Relaxed point defects in CdZnSn2N4 (Pmn21)

Each is one defect in a periodic cell, named by the atoms that it adds and removes. Nearby atoms may have rearranged, and its site needn't be the most stable one. Unless it was free, the lattice is the bulk crystal's, which may come from another functional.

One Sn vacancy (Cd8N32Sn15Zn8, charge -3, atomic moments summing to 0.7 μB), loosely relaxed in r2SCAN+rVV10:
63
Lattice="6.8282 6.0042 -5.5948 6.8282 -6.0042 -5.5948 -6.8282 6.0042 -5.5948" pbc="T T T"
N 6.831 5.05 -14.52
Sn 5.133 3.975 -13.983
Sn 8.529 3.988 -13.98
Cd 3.436 6.948 -13.978
N 6.869 1.193 -11.952
N 1.807 4.096 -12.033
N 5.021 3.918 -11.929
N 8.67 3.942 -11.922
N 1.838 9.908 -11.91
N 3.548 0.798 -11.781
N 10.26 0.969 -11.691
N 3.379 6.91 -11.699
Sn 5.052 1.962 -11.235
Sn 8.563 2.017 -11.173
Zn 3.388 4.894 -11.221
Cd 6.829 4.984 -11.152
Sn 1.693 7.993 -11.178
Cd 0.101 11.173 -11.203
N 3.41 -1.189 -9.175
N 10.266 -1.143 -9.152
N -1.584 2.074 -9.152
N 5.278 2.089 -9.162
N 3.43 4.857 -9.168
N 8.439 2.059 -9.107
N -1.61 8.062 -9.126
N 1.587 8.059 -9.118
N 6.81 -0.936 -8.929
N -0.011 5.083 -8.934
N 6.848 5.053 -8.895
Cd 3.435 0.954 -8.567
Sn 8.524 -2.084 -8.46
Sn 5.125 -2.008 -8.38
Zn -0.053 1.007 -8.366
Zn 6.827 1.023 -8.397
Sn -1.703 3.996 -8.392
Sn 1.701 4.033 -8.353
Sn 5.139 3.986 -8.373
Sn 8.547 3.987 -8.37
Zn -0.027 7.046 -8.378
Cd 3.415 6.951 -8.361
N 1.603 2.031 -8.263
N 6.736 -4.888 -6.501
N 6.813 1.145 -6.357
N 4.987 -2.046 -6.324
N -0.11 1.029 -6.288
N -1.804 3.86 -6.342
N 5.051 3.957 -6.308
N 1.819 4.117 -6.269
N 3.467 0.916 -6.156
Sn 1.696 2.04 -5.942
Sn 5.176 -3.983 -5.625
Zn 3.42 -1 -5.592
Cd 6.851 -1.003 -5.619
Sn -1.743 1.966 -5.56
Sn 5.098 2.01 -5.585
Zn -3.382 4.965 -5.627
Zn 3.451 5.004 -5.576
Cd -0.058 5.093 -5.601
N 1.574 2.072 -3.768
N 3.41 -1.147 -3.561
N -1.624 2.072 -3.514
Zn 0.06 1.082 -2.855
Cd 3.282 1.011 -2.742

One interstitial N atom (Cd8N33Sn16Zn8, charge +1), loosely relaxed in r2SCAN+rVV10:
65
Lattice="6.8282 6.0042 -5.5948 6.8282 -6.0042 -5.5948 -6.8282 6.0042 -5.5948" pbc="T T T"
N 6.82 5.077 -14.473
Sn 5.113 4.018 -13.956
Sn 8.525 3.998 -13.965
N 6.818 1.205 -11.922
N 1.76 3.613 -11.944
N 4.942 3.957 -11.898
N 8.644 3.956 -11.909
N 1.832 9.947 -11.883
N 3.463 0.864 -11.738
N 10.223 0.966 -11.666
N 3.466 7.036 -11.727
Sn 5.091 2.026 -11.155
Cd 6.838 5.045 -11.173
Sn 1.722 8.012 -11.161
Sn 1.692 1.654 -11.091
Sn 8.532 2.047 -11.146
Cd -0.025 10.982 -11.141
N 1.748 4.491 -11.041
Zn 3.701 5.228 -11.025
N 10.243 -1.118 -9.168
N 3.413 -1.142 -9.133
N 1.611 2 -9.088
N -1.568 2.082 -9.104
N 5.226 2.086 -9.104
N 8.419 2.085 -9.09
N 3.513 4.927 -9.081
N -1.6 8.103 -9.093
N 1.587 8.074 -9.106
N 6.823 -0.903 -8.915
N -0.055 5.113 -8.85
N 6.856 5.072 -8.903
Sn 1.709 4.015 -8.573
Sn 8.517 -1.998 -8.515
Sn 5.133 -2 -8.381
Cd 10.247 0.981 -8.398
Zn 6.827 1.061 -8.388
Cd 3.46 0.943 -8.326
Zn -0.018 1.032 -8.344
Sn -1.714 3.99 -8.336
Sn 5.178 4 -8.338
Sn 8.539 4.004 -8.348
Cd 3.414 7.018 -8.326
Zn -0.011 7.081 -8.346
N 1.829 3.94 -6.452
N 6.773 -4.936 -6.365
N 6.802 1.235 -6.36
N 4.988 -2.082 -6.324
N 0.001 1.134 -6.333
N -1.783 3.964 -6.285
N 4.982 3.973 -6.296
N 3.433 0.932 -6.072
Sn 1.721 2.037 -5.653
Cd 0.056 5.087 -5.66
Sn 5.113 -3.998 -5.561
Zn 3.379 -1.036 -5.566
Sn -1.663 2.06 -5.554
Sn 5.087 2.076 -5.554
Zn -3.376 4.921 -5.564
Zn 3.368 4.997 -5.649
Cd 6.457 -0.728 -5.461
N 1.586 2.074 -3.576
N 3.419 -1.152 -3.538
N -1.579 2.079 -3.499
Zn 0.009 1.03 -2.811
Cd 3.406 0.965 -2.83

One interstitial N atom (Cd8N33Sn16Zn8, charge +3), loosely relaxed in r2SCAN+rVV10:
65
Lattice="6.8282 6.0042 -5.5948 6.8282 -6.0042 -5.5948 -6.8282 6.0042 -5.5948" pbc="T T T"
N 6.841 5.085 -14.513
Sn 5.117 4.082 -13.968
Sn 8.567 4.083 -13.97
N 6.841 1.156 -11.95
N 1.843 3.936 -11.933
N 5.009 3.957 -11.918
N 8.672 3.956 -11.92
N 1.852 9.974 -11.94
N 3.436 0.945 -11.704
N 10.247 0.942 -11.704
N 3.416 6.942 -11.696
Sn 1.73 2.007 -11.21
Sn 5.113 2.039 -11.177
Sn 8.571 2.037 -11.178
Zn 3.415 4.975 -11.198
Cd 6.84 5.043 -11.211
Sn 1.743 8.063 -11.187
Cd 0.014 11.054 -11.178
N 0.029 5.731 -9.334
N 3.446 -1.127 -9.176
N 10.237 -1.127 -9.169
N 3.453 4.861 -9.16
N -1.589 1.977 -9.134
N 1.616 1.975 -9.133
N 5.248 2.105 -9.127
N 8.435 2.103 -9.129
N -1.632 8.161 -9.131
N 1.658 8.161 -9.129
N 6.841 -0.942 -8.892
N 6.842 5.126 -8.944
N 0.016 4.743 -8.73
Sn 5.122 -2.046 -8.423
Sn 8.559 -2.043 -8.418
Cd 3.522 0.911 -8.367
Cd 10.161 0.913 -8.366
Zn 0.012 1.008 -8.374
Zn 6.841 1.072 -8.449
Sn 5.203 4.031 -8.393
Sn 8.479 4.027 -8.396
Cd -3.362 6.954 -8.369
Cd 3.389 6.955 -8.369
Sn -2.039 3.721 -8.254
Sn 2.066 3.718 -8.25
Zn 0.011 7.553 -8.278
N 0.015 1.15 -6.354
N 6.842 1.259 -6.398
N 6.843 -4.861 -6.336
N 5.007 -2.072 -6.343
N -1.825 3.902 -6.258
N 1.854 3.901 -6.255
N 5.003 3.971 -6.343
Cd 6.835 -0.885 -6.067
N 3.441 0.936 -6.103
Sn 5.125 -4 -5.616
Zn 3.434 -1.03 -5.607
Sn 5.113 2.058 -5.594
Zn -3.423 5.013 -5.59
Zn 3.449 5.009 -5.579
Cd 0.014 5.055 -5.594
Sn -1.69 1.942 -5.523
Sn 1.721 1.941 -5.521
N 3.4 -1.143 -3.567
N -1.59 2.026 -3.486
N 1.62 2.029 -3.485
Zn 0.019 1.046 -2.76

One interstitial N atom (Cd8N33Sn16Zn8, charge -1), loosely relaxed in r2SCAN+rVV10:
65
Lattice="6.8282 6.0042 -5.5948 6.8282 -6.0042 -5.5948 -6.8282 6.0042 -5.5948" pbc="T T T"
N 6.747 5.002 -14.566
Sn 5.061 3.99 -13.985
Sn 8.51 4.073 -14.006
N 1.821 3.99 -12.058
N 6.823 1.192 -11.949
N 4.968 3.948 -11.926
N 8.649 3.975 -11.943
N 1.807 9.965 -11.917
N 3.403 0.934 -11.801
N 10.259 0.982 -11.692
N 3.353 6.987 -11.722
Sn 1.739 2.084 -11.283
Sn 5.076 2.02 -11.213
Sn 8.545 2.05 -11.195
Zn 3.392 5.015 -11.247
Sn 1.677 8.052 -11.165
Cd 6.803 4.995 -11.14
N 1.599 2.518 -9.308
N 3.442 -1.221 -9.223
N 10.225 -1.096 -9.183
N 5.241 2.116 -9.16
N 3.487 5.045 -9.203
N -1.575 2.069 -9.13
N 8.417 2.081 -9.139
N -1.653 8.091 -9.114
N 1.562 8.125 -9.108
N -0.06 5.222 -8.97
N 6.803 -0.889 -8.932
N 6.841 5.062 -8.883
Sn 8.505 -2.028 -8.532
Sn 5.144 -2.011 -8.386
Cd 10.231 0.987 -8.394
Zn 6.832 1.073 -8.402
Sn -1.656 4.005 -8.409
Sn 5.102 4.033 -8.4
Sn 8.537 3.991 -8.376
Sn 1.721 4.32 -8.423
Zn -0.057 7.142 -8.381
Cd 3.417 7.098 -8.354
Cd 3.652 0.815 -8.336
Zn -0.229 0.855 -8.257
N 1.602 1.512 -8.294
N 6.859 -4.832 -6.434
N 6.812 1.196 -6.368
N -1.814 3.943 -6.355
N 1.8 4.058 -6.388
N 5.016 -2.063 -6.328
N 4.982 3.96 -6.345
N -0.18 1.051 -6.245
N 3.482 0.9 -6.053
Sn 1.676 1.994 -6.008
Cd 6.838 -0.928 -5.654
Zn -3.411 4.988 -5.651
Sn 5.168 -3.982 -5.593
Zn 3.426 -1.042 -5.582
Sn 5.101 2.042 -5.573
Zn 3.407 5.005 -5.608
Cd -0.032 5.085 -5.602
Cd 6.813 5.09 -5.638
Sn -1.783 2.037 -5.548
N 1.565 2.107 -3.802
N 3.423 -1.183 -3.556
N -1.581 2.088 -3.505
Cd 3.312 0.968 -2.942
Zn 0.057 1.063 -2.914

One interstitial N atom (Cd8N33Sn16Zn8, charge +2, atomic moments summing to 0.7 μB), loosely relaxed in r2SCAN+rVV10:
65
Lattice="6.8282 6.0042 -5.5948 6.8282 -6.0042 -5.5948 -6.8282 6.0042 -5.5948" pbc="T T T"
N 6.821 5.08 -14.48
Sn 8.521 3.999 -13.962
Cd 3.41 6.988 -13.965
Sn 5.125 4.011 -13.947
N 1.777 3.645 -12.115
N 6.819 1.207 -11.927
N 8.646 3.948 -11.905
N 4.946 3.96 -11.888
N 1.827 9.959 -11.885
N 3.455 0.896 -11.718
N 10.23 0.959 -11.676
N 3.457 7.026 -11.698
N 1.771 4.565 -11.357
Cd 6.851 5.034 -11.162
Sn 5.105 2.034 -11.142
Sn 8.539 2.038 -11.143
Sn 1.718 8.032 -11.15
Cd -0.028 10.998 -11.149
Sn 1.701 1.655 -11.046
Zn 3.766 5.242 -10.99
N 10.261 -1.108 -9.157
N 3.408 -1.139 -9.136
N -1.577 2.069 -9.098
N 1.607 2.055 -9.064
N 5.234 2.082 -9.093
N 8.42 2.083 -9.086
N 3.456 4.891 -9.08
N -1.594 8.095 -9.086
N 1.588 8.075 -9.098
N 6.8 -0.898 -8.916
N 6.842 5.077 -8.891
N -0.017 5.084 -8.845
Sn 8.497 -2 -8.739
Sn 5.119 -2.008 -8.374
Zn 6.837 1.062 -8.373
Sn 1.708 4.016 -8.396
Sn 8.538 4.008 -8.35
Cd 3.469 0.94 -8.331
Zn -0.032 1.025 -8.348
Sn -1.715 3.977 -8.34
Sn 5.165 3.996 -8.342
Cd 3.411 7.01 -8.334
Zn 0.002 7.076 -8.348
N 6.804 -4.89 -6.35
N 4.985 -2.089 -6.318
N -0.012 1.121 -6.341
N 6.809 1.212 -6.341
N 1.816 3.929 -6.319
N -1.805 3.957 -6.293
N 4.983 3.974 -6.3
N 3.45 0.919 -6.081
Cd -0.011 5.109 -5.659
Sn 5.108 -4.001 -5.551
Zn 3.375 -1.045 -5.564
Sn 1.722 1.966 -5.648
Zn -3.385 4.929 -5.565
Zn 3.404 5.014 -5.633
Sn -1.663 2.061 -5.547
Sn 5.09 2.079 -5.548
Cd 6.411 -0.731 -5.428
N 1.592 2.03 -3.579
N 3.424 -1.146 -3.536
N -1.575 2.073 -3.491
Zn 0.005 1.028 -2.798
Cd 3.421 0.961 -2.808

One interstitial Zn atom (Cd8N32Sn16Zn9, charge +2), loosely relaxed in r2SCAN+rVV10:
65
Lattice="6.8282 6.0042 -5.5948 6.8282 -6.0042 -5.5948 -6.8282 6.0042 -5.5948" pbc="T T T"
N 6.843 5 -14.528
Sn 8.537 3.933 -13.996
Sn 5.125 3.97 -14.004
N 1.811 10.072 -11.994
N 6.821 1.122 -11.924
N 1.802 3.927 -11.918
N 5.037 3.901 -11.945
N 8.647 3.886 -11.943
N 3.417 0.934 -11.711
N 3.331 6.923 -11.656
N 10.243 0.912 -11.62
Zn 3.466 4.88 -11.311
Sn 1.668 8.174 -11.342
Sn 1.708 1.988 -11.194
Sn 5.106 1.994 -11.17
Sn 8.528 1.99 -11.15
Cd 6.836 5.027 -11.23
Zn 1.843 6.055 -9.753
N 3.405 -1.211 -9.189
N 1.614 7.982 -9.216
N -1.61 8.058 -9.152
N 10.242 -1.147 -9.133
N 1.59 1.956 -9.134
N -1.574 2.062 -9.084
N 5.203 2.076 -9.118
N 8.412 2.087 -9.093
N 3.32 4.843 -9.125
N 6.8 5.09 -8.956
N 6.828 -0.928 -8.901
N 0.123 5.058 -8.925
Sn 8.529 4.051 -8.462
Sn 5.135 -2.019 -8.414
Sn 8.526 -2.021 -8.395
Cd 3.424 0.882 -8.4
Zn -0.004 0.959 -8.392
Zn 6.806 1.042 -8.41
Cd 10.235 0.952 -8.391
Sn -1.682 4.004 -8.409
Sn 5.126 3.999 -8.404
Cd -3.405 6.945 -8.379
Sn 1.699 3.78 -8.258
Zn -0.099 7.09 -8.315
Cd 3.653 7.039 -8.192
N 6.809 -4.852 -6.358
N 4.966 -2.107 -6.356
N -0.018 1.124 -6.368
N 6.811 1.15 -6.367
N -1.825 3.922 -6.357
N 4.981 3.931 -6.351
N 1.81 3.873 -6.235
N 3.393 0.908 -6.132
Cd 6.74 -0.997 -5.715
Zn 3.4 -1.053 -5.635
Sn -1.735 1.989 -5.619
Sn 5.077 2.001 -5.614
Zn 3.405 4.936 -5.567
Zn -3.389 4.987 -5.618
Cd -0.015 5.022 -5.579
Cd 6.777 5.069 -5.604
Sn 5.126 -3.995 -5.538
Sn 1.692 1.934 -5.531
N 3.447 -1.139 -3.606
N -1.541 2.074 -3.573
N 1.606 2.046 -3.486
Zn 0.017 1.031 -2.79

One interstitial Sn atom (Cd8N32Sn17Zn8, charge +4), loosely relaxed in r2SCAN+rVV10:
65
Lattice="6.8282 6.0042 -5.5948 6.8282 -6.0042 -5.5948 -6.8282 6.0042 -5.5948" pbc="T T T"
N 6.824 5.117 -14.555
Sn 8.47 4.007 -13.997
Sn 5.1 4.138 -13.955
N 6.838 1.135 -11.983
N 1.822 4.023 -12.014
N 8.615 3.957 -11.954
N 4.992 4.035 -11.91
N 1.763 9.946 -11.931
N 10.21 0.968 -11.768
N 3.352 6.926 -11.791
N 3.359 0.978 -11.441
Sn 1.56 2.12 -11.409
Sn 5.173 2.1 -11.36
Sn 8.534 2.03 -11.238
Zn 3.389 5.004 -11.193
Cd 6.837 5.093 -11.187
Sn 1.696 8.02 -11.216
Cd 0.081 5.051 -11.118
Sn 3.276 1.003 -9.271
N 3.412 -1.08 -9.163
N 10.221 -1.099 -9.213
N 5.122 2.013 -9.193
N -1.595 2.103 -9.173
N 1.55 2.08 -9.25
N 8.413 2.111 -9.187
N 3.376 4.81 -9.183
N 1.584 8.108 -9.164
N -1.597 8.159 -8.952
N 6.728 -0.915 -8.925
N 6.778 5.019 -8.939
N -0.009 5.081 -8.908
Sn 5.151 -2.239 -8.533
Sn 8.505 -1.938 -8.472
Cd 10.222 0.999 -8.455
Zn 6.921 1.098 -8.517
Zn -0.047 1.048 -8.439
Sn -1.708 4.004 -8.4
Sn 1.678 4.014 -8.367
Sn 5.079 3.996 -8.38
Sn 8.481 3.999 -8.383
Cd 3.338 6.911 -8.429
Zn 0.026 7.053 -8.414
Cd 4.893 0.129 -7.235
N 6.728 -4.836 -6.46
N 4.992 -2.043 -6.432
N 0.007 1.148 -6.43
N 6.73 1.216 -6.341
N -1.82 3.912 -6.346
N 1.8 3.957 -6.327
N 4.978 4.033 -6.333
N 3.448 0.999 -5.875
Zn -3.43 4.874 -5.756
Sn -1.749 1.948 -5.718
Sn 5.053 -3.971 -5.622
Sn 1.669 2.04 -5.613
Zn 3.375 5.033 -5.635
Cd -0.035 5.058 -5.627
Cd 6.818 5.113 -5.624
Zn 3.282 -1.111 -5.477
Sn 5.123 2.241 -5.395
N -1.662 1.913 -3.662
N 3.382 -1.137 -3.497
N 1.518 2.107 -3.534
Cd 3.367 0.99 -2.96
Zn -0.046 0.974 -2.884

One interstitial Sn atom (Cd8N32Sn17Zn8, charge +2), loosely relaxed in r2SCAN+rVV10:
65
Lattice="6.8282 6.0042 -5.5948 6.8282 -6.0042 -5.5948 -6.8282 6.0042 -5.5948" pbc="T T T"
N 6.857 5.149 -14.543
Sn 8.494 3.991 -14.024
Sn 5.118 4.207 -13.947
N 6.843 1.136 -11.991
N 8.61 3.944 -11.959
N 1.832 4.056 -11.991
N 4.997 4.1 -11.917
N 1.739 9.932 -11.943
N 10.223 0.993 -11.756
N 3.377 6.959 -11.773
N 3.393 0.983 -11.39
Sn 1.617 2.134 -11.383
Sn 5.179 2.146 -11.383
Sn 8.522 2.019 -11.216
Zn 3.393 5.035 -11.169
Cd 0.049 5.07 -11.153
Cd 6.854 5.12 -11.183
Sn 1.692 8.019 -11.207
N 3.368 -1.234 -9.321
N 1.589 2.121 -9.274
N 5.217 2.166 -9.301
N 10.229 -1.068 -9.216
N -1.575 2.083 -9.162
N 8.388 2.085 -9.164
N 3.387 4.876 -9.159
N 1.569 8.076 -9.159
Sn 3.368 0.991 -9.139
N 6.758 -0.877 -8.931
N -0.006 5.081 -8.926
N 6.809 5.091 -8.933
N -1.55 8.228 -8.889
Sn 5.121 -2.122 -8.537
Zn 6.803 1.12 -8.484
Sn 8.509 -1.887 -8.445
Cd 10.222 1.026 -8.438
Zn 0.03 1.088 -8.432
Sn -1.683 3.986 -8.395
Sn 1.695 4.019 -8.386
Sn 5.108 4.038 -8.407
Sn 8.456 3.982 -8.378
Zn 0.031 7.043 -8.405
Cd 3.371 6.971 -8.419
Cd 4.645 0.198 -7.066
N 6.757 -4.809 -6.426
N 4.978 -2.023 -6.414
N 0.041 1.187 -6.407
N -1.798 3.92 -6.354
N 6.711 1.231 -6.332
N 1.817 3.968 -6.339
N 4.995 4.059 -6.344
Zn -3.441 4.874 -5.773
Sn -1.722 1.978 -5.675
Sn 5.076 -3.952 -5.616
Zn 3.385 5.049 -5.64
Cd -0.024 5.069 -5.616
Cd 6.838 5.139 -5.612
Sn 1.702 2.07 -5.547
Zn 3.251 -1.184 -5.395
N 3.464 1.021 -5.41
Sn 5.154 2.295 -5.337
N -1.63 1.986 -3.623
N 1.508 2.169 -3.471
N 3.383 -1.182 -3.434
Cd 3.384 1.003 -2.985
Zn -0.038 1.038 -2.844

One interstitial Sn atom (Cd8N32Sn17Zn8, charge +3, atomic moments summing to 0.7 μB), relaxed in r2SCAN+rVV10:
65
Lattice="6.8282 6.0042 -5.5948 6.8282 -6.0042 -5.5948 -6.8282 6.0042 -5.5948" pbc="T T T"
N 6.835 5.122 -14.559
Sn 8.475 3.985 -14.02
Sn 5.104 4.165 -13.957
N 6.839 1.125 -11.994
N 8.609 3.939 -11.966
N 1.824 4.032 -12.013
N 4.993 4.058 -11.921
N 1.744 9.925 -11.944
N 10.215 0.971 -11.77
N 3.362 6.931 -11.794
N 3.372 0.971 -11.416
Sn 1.586 2.119 -11.407
Sn 5.173 2.112 -11.384
Sn 8.526 2.015 -11.233
Zn 3.389 5.009 -11.191
Cd 6.845 5.099 -11.195
Sn 1.69 8.004 -11.223
Cd 0.058 5.047 -11.144
N 3.385 -1.192 -9.268
N 1.563 2.096 -9.279
N 5.173 2.084 -9.263
N 10.222 -1.094 -9.224
Sn 3.316 0.979 -9.206
N -1.59 2.085 -9.18
N 8.395 2.084 -9.181
N 3.377 4.835 -9.181
N 1.57 8.078 -9.174
N 6.738 -0.912 -8.937
N 6.79 5.042 -8.945
N -0.012 5.07 -8.926
N -1.577 8.184 -8.921
Sn 5.133 -2.198 -8.546
Sn 8.504 -1.923 -8.469
Cd 10.22 1.003 -8.459
Zn -0.011 1.06 -8.451
Zn 6.855 1.092 -8.513
Sn -1.7 3.984 -8.405
Sn 1.683 4.005 -8.388
Sn 5.088 4.005 -8.406
Sn 8.464 3.977 -8.388
Cd 3.351 6.931 -8.433
Zn 0.026 7.035 -8.415
Cd 4.755 0.167 -7.163
N 6.74 -4.829 -6.455
N 4.977 -2.038 -6.434
N 0.021 1.158 -6.433
N -1.814 3.905 -6.359
N 6.713 1.208 -6.346
N 1.807 3.955 -6.345
N 4.982 4.034 -6.349
Zn -3.442 4.861 -5.775
Sn -1.738 1.951 -5.706
Sn 5.062 -3.969 -5.631
N 3.457 0.996 -5.612
Sn 1.679 2.049 -5.591
Zn 3.378 5.033 -5.646
Cd -0.034 5.052 -5.631
Cd 6.824 5.121 -5.629
Zn 3.259 -1.149 -5.442
Sn 5.145 2.264 -5.367
N -1.648 1.933 -3.653
N 3.377 -1.172 -3.47
N 1.511 2.128 -3.513
Cd 3.373 0.984 -2.996
Zn -0.043 0.993 -2.875

N in place of one Cd atom (Cd7N33Sn16Zn8, charge +1), loosely relaxed in r2SCAN+rVV10:
64
Lattice="6.8282 6.0042 -5.5948 6.8282 -6.0042 -5.5948 -6.8282 6.0042 -5.5948" pbc="T T T"
N 6.849 5.075 -14.499
Sn 5.129 4.002 -13.988
Sn 8.54 3.98 -13.994
Cd 3.363 6.938 -13.934
N 6.845 1.205 -11.967
N 1.843 3.916 -11.934
N 8.761 3.934 -11.936
N 5.03 3.952 -11.928
N 1.848 9.888 -11.893
N 3.418 0.924 -11.7
N 10.24 0.94 -11.728
N 3.408 6.91 -11.686
Sn 1.728 2.039 -11.185
Sn 5.115 2.026 -11.19
Sn 8.546 2.028 -11.165
Zn 3.397 4.949 -11.196
Cd 6.841 5.025 -11.185
Sn 1.669 7.929 -11.177
Cd 0.038 10.978 -11.187
N 10.249 -1.131 -9.17
N 3.427 4.865 -9.165
N 3.413 -1.103 -9.141
N 1.578 2.074 -9.134
N 5.235 2.079 -9.136
N 8.432 2.073 -9.121
N -1.6 8.085 -9.126
N 1.595 8.067 -9.116
N 6.888 -0.89 -8.995
N -1.603 2.055 -9.048
N 6.841 5.064 -8.902
N -0.03 5.093 -8.821
Sn 5.193 -1.951 -8.726
Sn 1.677 4.026 -8.463
Sn 8.547 -2.001 -8.359
Zn 0.048 1.024 -8.353
Cd 3.412 1.011 -8.393
Zn 6.824 1.059 -8.387
Sn -1.69 4.019 -8.366
Sn 5.123 3.994 -8.381
Cd -3.415 6.994 -8.375
Zn -0.017 7.043 -8.422
Cd 3.407 6.955 -8.415
Sn 8.523 3.975 -8.346
N 6.839 -4.874 -6.365
N 6.807 1.158 -6.409
N 1.844 3.945 -6.386
N 0.014 1.131 -6.335
N -1.821 3.919 -6.29
N 5.012 3.939 -6.32
N 5.436 -1.819 -6.18
N 3.404 0.972 -6.121
N 6.348 -1.246 -5.769
Cd 0.046 5.087 -5.72
Sn -1.724 1.971 -5.616
Sn 5.147 1.993 -5.589
Sn 1.706 2.064 -5.589
Zn 3.409 4.92 -5.603
Zn -3.429 4.971 -5.635
Zn 3.166 -0.845 -5.454
Sn 5.148 -4.287 -5.439
N 3.407 -1.146 -3.525
N -1.585 2.066 -3.522
N 1.586 2.085 -3.535
Zn 0.023 1.024 -2.818

N in place of one Cd atom (Cd7N33Sn16Zn8, charge +3), loosely relaxed in r2SCAN+rVV10:
64
Lattice="6.8282 6.0042 -5.5948 6.8282 -6.0042 -5.5948 -6.8282 6.0042 -5.5948" pbc="T T T"
N 6.831 5.063 -14.452
Sn 5.128 3.96 -13.989
Sn 8.533 3.959 -13.99
Cd 3.47 6.983 -13.991
N 6.829 1.235 -11.947
N 4.892 3.913 -11.928
N 8.767 3.912 -11.929
N 1.237 4.34 -11.887
N 1.739 9.778 -11.897
N 3.322 0.988 -11.684
N 10.337 0.985 -11.686
N 3.484 6.92 -11.721
Sn 5.082 2.002 -11.166
Sn 8.577 2.001 -11.166
Cd 6.827 5.015 -11.219
Sn 1.761 7.846 -11.153
Sn 1.625 2.062 -11.146
Zn 3.485 5.049 -11.105
Cd 0.004 11.012 -11.144
N 3.398 -1.128 -9.143
N 10.264 -1.126 -9.143
N 6.831 -0.89 -9.11
N 5.217 2.042 -9.097
N 8.443 2.041 -9.096
N -1.567 2.112 -9.114
N 1.569 2.114 -9.115
N 3.435 4.853 -9.124
N -1.595 8.027 -9.125
N 1.596 8.026 -9.124
N 6.83 5.059 -8.921
N 0.002 5.096 -8.789
Zn 6.829 1.004 -8.625
Sn 5.172 -1.918 -8.503
Sn 8.491 -1.918 -8.502
Zn 0.003 1.044 -8.363
Cd 3.359 0.979 -8.401
Sn -1.68 4.042 -8.386
Sn 1.683 4.043 -8.384
Sn 5.144 3.968 -8.366
Sn 8.516 3.967 -8.364
Cd -3.444 6.959 -8.358
Zn 0 7.014 -8.39
Cd 3.446 6.959 -8.361
N 6.831 -4.883 -6.361
N 5.615 -1.658 -6.296
N 0.002 1.152 -6.323
N 5.092 3.778 -6.303
N -1.89 3.962 -6.317
N 1.893 3.964 -6.314
N 6.835 -0.997 -6.17
N 6.838 0.378 -6.199
N 3.349 0.919 -6.129
Cd 0 5.077 -5.8
Sn 5.071 1.847 -5.558
Sn -1.696 2.056 -5.565
Sn 1.699 2.058 -5.565
Zn -3.491 4.942 -5.598
Zn 3.494 4.942 -5.597
Sn 5.206 -3.952 -5.549
Zn 3.328 -0.946 -5.506
N 3.395 -1.151 -3.53
N -1.584 2.116 -3.479
N 1.588 2.117 -3.48
Zn 0.002 1.027 -2.807

N in place of one Cd atom (Cd7N33Sn16Zn8, charge -1), loosely relaxed in r2SCAN+rVV10:
64
Lattice="6.8282 6.0042 -5.5948 6.8282 -6.0042 -5.5948 -6.8282 6.0042 -5.5948" pbc="T T T"
N 6.828 5.113 -14.485
Cd 3.404 6.996 -13.952
Sn 5.117 4.067 -13.925
Sn 8.538 4.066 -13.925
N 1.983 3.861 -12.005
N 6.828 1.221 -11.874
N 5.023 4.026 -11.866
N 8.633 4.027 -11.866
N 1.82 9.999 -11.893
N 3.426 0.939 -11.683
N 10.232 0.94 -11.682
N 3.295 7.002 -11.673
Sn 1.716 2.04 -11.189
Sn 5.089 2.08 -11.181
Sn 8.568 2.08 -11.182
Zn 3.355 5.024 -11.187
Cd 0 11.112 -11.163
Cd 6.828 5.116 -11.135
Sn 1.561 8.091 -11.105
N 3.423 4.877 -9.152
N 3.414 -1.102 -9.148
N 10.242 -1.102 -9.149
N 6.828 -1.022 -9.067
N -1.602 2.093 -9.126
N 1.602 2.093 -9.126
N 5.247 2.09 -9.1
N 8.41 2.091 -9.1
N -1.617 8.138 -9.032
N 1.618 8.138 -9.032
N 6.828 5.086 -8.869
Zn 6.829 0.933 -8.731
N 0 5.155 -8.684
Sn 5.116 -2.028 -8.412
Sn 8.541 -2.028 -8.411
Cd 3.424 0.992 -8.356
Zn 0 1.082 -8.392
Sn -1.68 4.037 -8.423
Sn 1.679 4.037 -8.424
Sn 5.122 4.02 -8.356
Sn 8.534 4.021 -8.355
Cd -3.415 6.976 -8.371
Cd 3.414 6.975 -8.37
Zn 0 7.105 -8.332
N 6.833 0.054 -6.607
N 6.829 -4.827 -6.363
N 4.846 -2.142 -6.412
N 0 1.19 -6.356
N -1.868 3.926 -6.353
N 1.867 3.927 -6.353
N 5.009 3.996 -6.299
N 3.534 0.999 -6.077
N 6.827 -0.866 -5.935
Cd -0.001 5.039 -5.756
Sn 5.115 -3.963 -5.595
Zn 3.475 -0.98 -5.592
Sn -1.758 2.024 -5.602
Sn 1.758 2.024 -5.603
Zn -3.395 4.987 -5.581
Zn 3.395 4.988 -5.582
Sn 5.269 2.088 -5.511
N 3.405 -1.127 -3.557
N -1.601 2.052 -3.553
N 1.6 2.052 -3.554
Zn 0 1.058 -2.803
